Relaxed surfaces of CrAgS2 (P63mc)

Miller indices refer to the conventional cell with roughly a = 3.5 Å, c = 13.6 Å. A slab's termination, or an adsorbate's site, needn't be the most stable one. Unless it was free, the lattice is the bulk crystal's, which may come from another functional.

A (10-10) slab (8 Ag, 8 Cr and 16 S atoms), relaxed in r2SCAN with the first 12 atoms held:
32
Lattice="3.5261 0 0 0 13.6487 0 0 0 26.6149" pbc="T T F"
S 0 8.142 11.272
Cr 0 13.608 11.272
S 1.763 1.318 12.29
Cr 1.763 6.784 12.29
Ag 0 3.116 13.307
S 0 5.532 13.307
Ag 0 9.94 13.307
S 0 12.356 13.307
S 1.763 8.142 14.325
Cr 1.763 13.608 14.325
S 0 1.318 15.343
Cr 0 6.784 15.343
S 0 12.397 7.238
Ag 0 10.025 7.641
S 1.763 8.052 8.082
Cr 1.763 13.457 8.344
S 0 1.293 9.233
Cr 0 6.936 9.289
Ag 1.763 9.883 9.949
Ag 1.763 3.115 10.121
S 1.763 5.559 10.168
S 1.763 12.299 10.346
S 1.763 5.475 16.269
S 1.763 12.384 16.447
Ag 1.763 9.939 16.494
Ag 1.763 3.058 16.666
Cr 0 0.112 17.326
S 0 8.118 17.382
Cr 1.763 6.633 18.271
S 1.763 1.228 18.533
Ag 0 3.201 18.974
S 0 5.573 19.377

A (10-10) slab (8 Ag, 8 Cr and 16 S atoms, net moment 0.1 μB), relaxed in r2SCAN with the first 10 atoms held:
32
Lattice="3.5261 0 0 0 13.6487 0 0 0 25.597" pbc="T T F"
S 1.763 1.318 11.272
Cr 1.763 6.784 11.272
Ag 0 3.116 12.29
S 0 5.532 12.29
Ag 0 9.94 12.29
S 0 12.356 12.29
S 1.763 8.142 13.307
Cr 1.763 13.608 13.307
S 0 1.318 14.325
Cr 0 6.784 14.325
S 1.763 8.083 7.162
Cr 1.763 0.103 7.567
S 0 1.388 8.113
Cr 0 7.021 8.303
Ag 1.763 10.033 8.525
S 1.763 5.601 9.154
S 1.763 12.284 9.311
Ag 1.763 3.361 9.938
S 0 8.169 10.337
Cr 0 13.599 10.284
Ag 1.763 10.066 14.882
S 1.763 5.463 15.246
S 1.763 12.426 15.333
Ag 1.763 3.067 15.683
S 0 7.941 16.465
Cr 0 13.589 16.515
Cr 1.763 6.496 17.331
Ag 0 10.167 17.256
S 1.763 1.282 17.485
Ag 0 3.115 18.021
S 0 12.249 18.305
S 0 5.47 18.447

A (10-11) slab (8 Ag, 8 Cr and 16 S atoms, net moment 0.2 μB), relaxed in r2SCAN with the first 12 atoms held:
32
Lattice="3.5261 0 0 1.7631 13.9862 0 0 0 26.4242" pbc="T T F"
Cr 1.763 5.509 11.478
Ag 3.526 1.707 11.67
Cr 3.526 12.391 11.974
S 3.526 4.065 12.198
Ag 3.526 8.367 13.16
S 1.763 13.494 13.264
S 3.526 10.725 13.688
S 1.763 6.39 13.761
Cr 3.526 4.842 14.458
Ag 1.763 1.041 14.65
Cr 1.763 11.724 14.954
S 1.763 3.398 15.178
S 1.763 7.629 7.642
Ag 3.526 9.578 7.647
S 3.526 11.974 7.658
Cr 3.526 6.314 8.602
Cr 1.763 12.773 8.946
S 1.763 4.776 9.119
Ag 1.763 2.436 9.53
Ag 1.763 9.009 9.914
S 1.763 0.097 10.059
S 3.526 7.069 10.837
S 1.763 11.318 10.753
S 3.526 12.882 16.099
Ag 1.763 7.744 16.334
S 3.526 5.759 16.702
S 1.763 10.134 16.753
Cr 1.763 4.154 17.359
Cr 3.526 11.413 17.876
S 3.526 2.976 18.294
Ag 3.526 0.624 18.574
S 1.763 12.297 19.129

A (20-21) slab (14 Ag, 14 Cr and 28 S atoms, net moment 0.1 μB), relaxed in r2SCAN with the first 24 atoms held:
56
Lattice="3.5261 0 0 1.7631 27.4677 0 0 0 26.0863" pbc="T T F"
S 3.526 7.639 11.046
Ag 1.763 16.321 10.993
S 1.763 0.744 11.299
S 1.763 18.722 11.262
Cr 3.526 13.071 11.654
Ag 1.763 23.103 11.752
Cr 1.763 6.176 11.907
S 1.763 25.504 12.021
Ag 3.526 2.418 12.511
S 3.526 21.203 12.564
S 3.526 4.819 12.779
S 1.763 14.308 12.817
Cr 3.526 26.635 13.172
Ag 3.526 9.2 13.27
Cr 1.763 19.74 13.424
S 3.526 11.601 13.538
Ag 3.526 15.982 14.028
S 1.763 7.299 14.081
S 3.526 0.404 14.334
S 3.526 18.383 14.297
Cr 1.763 12.732 14.689
Ag 3.526 22.764 14.787
Cr 3.526 5.837 14.942
S 3.526 25.165 15.056
S 3.526 12.363 7.495
Ag 3.526 9.97 7.65
S 1.763 7.934 7.868
Cr 1.763 13.282 8.732
Cr 3.526 6.705 8.922
S 3.526 25.873 8.974
Ag 3.526 23.459 9.354
S 1.763 21.484 9.474
S 1.763 5.224 9.603
S 3.526 14.646 9.774
Ag 1.763 9.544 9.918
Cr 1.763 26.824 10.145
Ag 1.763 2.969 10.337
Cr 3.526 20.193 10.492
S 1.763 11.886 10.576
S 1.763 20.905 15.564
S 1.763 4.419 15.707
S 3.526 14.012 15.715
Ag 1.763 1.978 15.926
Cr 1.763 26.409 16.158
Cr 3.526 19.362 16.379
Ag 1.763 8.895 16.471
S 1.763 11.321 16.658
S 3.526 6.921 17.106
S 1.763 18.292 17.437
S 3.526 27.366 17.491
Cr 3.526 12.731 17.615
Cr 1.763 5.347 17.825
Ag 1.763 15.97 17.938
Ag 3.526 1.824 18.2
S 3.526 4.156 18.797
S 1.763 13.737 18.778

A (20-23) slab (16 Ag, 16 Cr and 32 S atoms, net moment 0.3 μB), relaxed in r2SCAN with the first 31 atoms held:
64
Lattice="3.5261 0 0 1.7631 28.7937 0 0 0 28.0618" pbc="T T F"
Ag 3.526 22.363 11.543
S 3.526 3.301 11.587
S 1.763 20.335 11.935
Cr 3.526 11.606 12.227
S 1.763 27.452 12.177
Ag 1.763 14.922 12.266
S 3.526 24.654 12.311
Cr 3.526 18.723 12.468
Ag 3.526 7.481 12.99
S 1.763 17.212 13.035
S 1.763 5.452 13.383
S 1.763 12.569 13.624
Ag 1.763 0.039 13.714
Cr 1.763 25.517 13.675
S 3.526 9.771 13.759
Cr 3.526 3.841 13.916
Ag 1.763 21.392 14.438
S 1.763 2.33 14.483
S 3.526 19.363 14.83
Cr 1.763 10.634 15.122
S 3.526 26.48 15.072
Ag 3.526 13.95 15.161
S 1.763 23.682 15.206
Cr 1.763 17.752 15.363
Ag 1.763 6.509 15.885
S 3.526 16.241 15.93
S 3.526 4.48 16.278
S 3.526 11.598 16.519
Cr 3.526 24.545 16.57
Ag 1.763 27.861 16.609
S 1.763 8.8 16.654
S 3.526 10.83 8.082
Ag 3.526 8.491 8.731
S 3.526 21.24 8.962
Cr 1.763 11.886 9.226
Ag 1.763 23.209 9.289
S 1.763 25.645 9.427
Cr 1.763 19.776 9.668
S 3.526 6.267 9.988
S 3.526 18.156 10.056
Ag 3.526 15.732 10.155
S 3.526 13.296 10.275
Cr 3.526 26.341 10.774
Ag 1.763 8.058 10.882
Cr 1.763 4.85 10.994
S 1.763 10.532 11.066
Ag 3.526 0.969 11.653
Cr 1.763 2.918 16.862
S 3.526 1.356 17.282
Ag 3.527 20.385 17.576
S 1.763 18.37 17.714
S 1.763 25.561 17.844
Cr 3.526 9.855 18
Cr 3.526 16.684 18.186
S 3.526 22.741 18.164
S 1.763 15.37 18.934
Ag 1.763 12.977 18.979
S 1.763 3.389 19.168
S 1.763 10.598 19.346
Cr 1.763 23.878 19.43
Cr 3.526 1.783 19.52
S 1.763 0.485 20.341
Ag 3.526 26.925 20.485
S 3.526 24.569 20.798
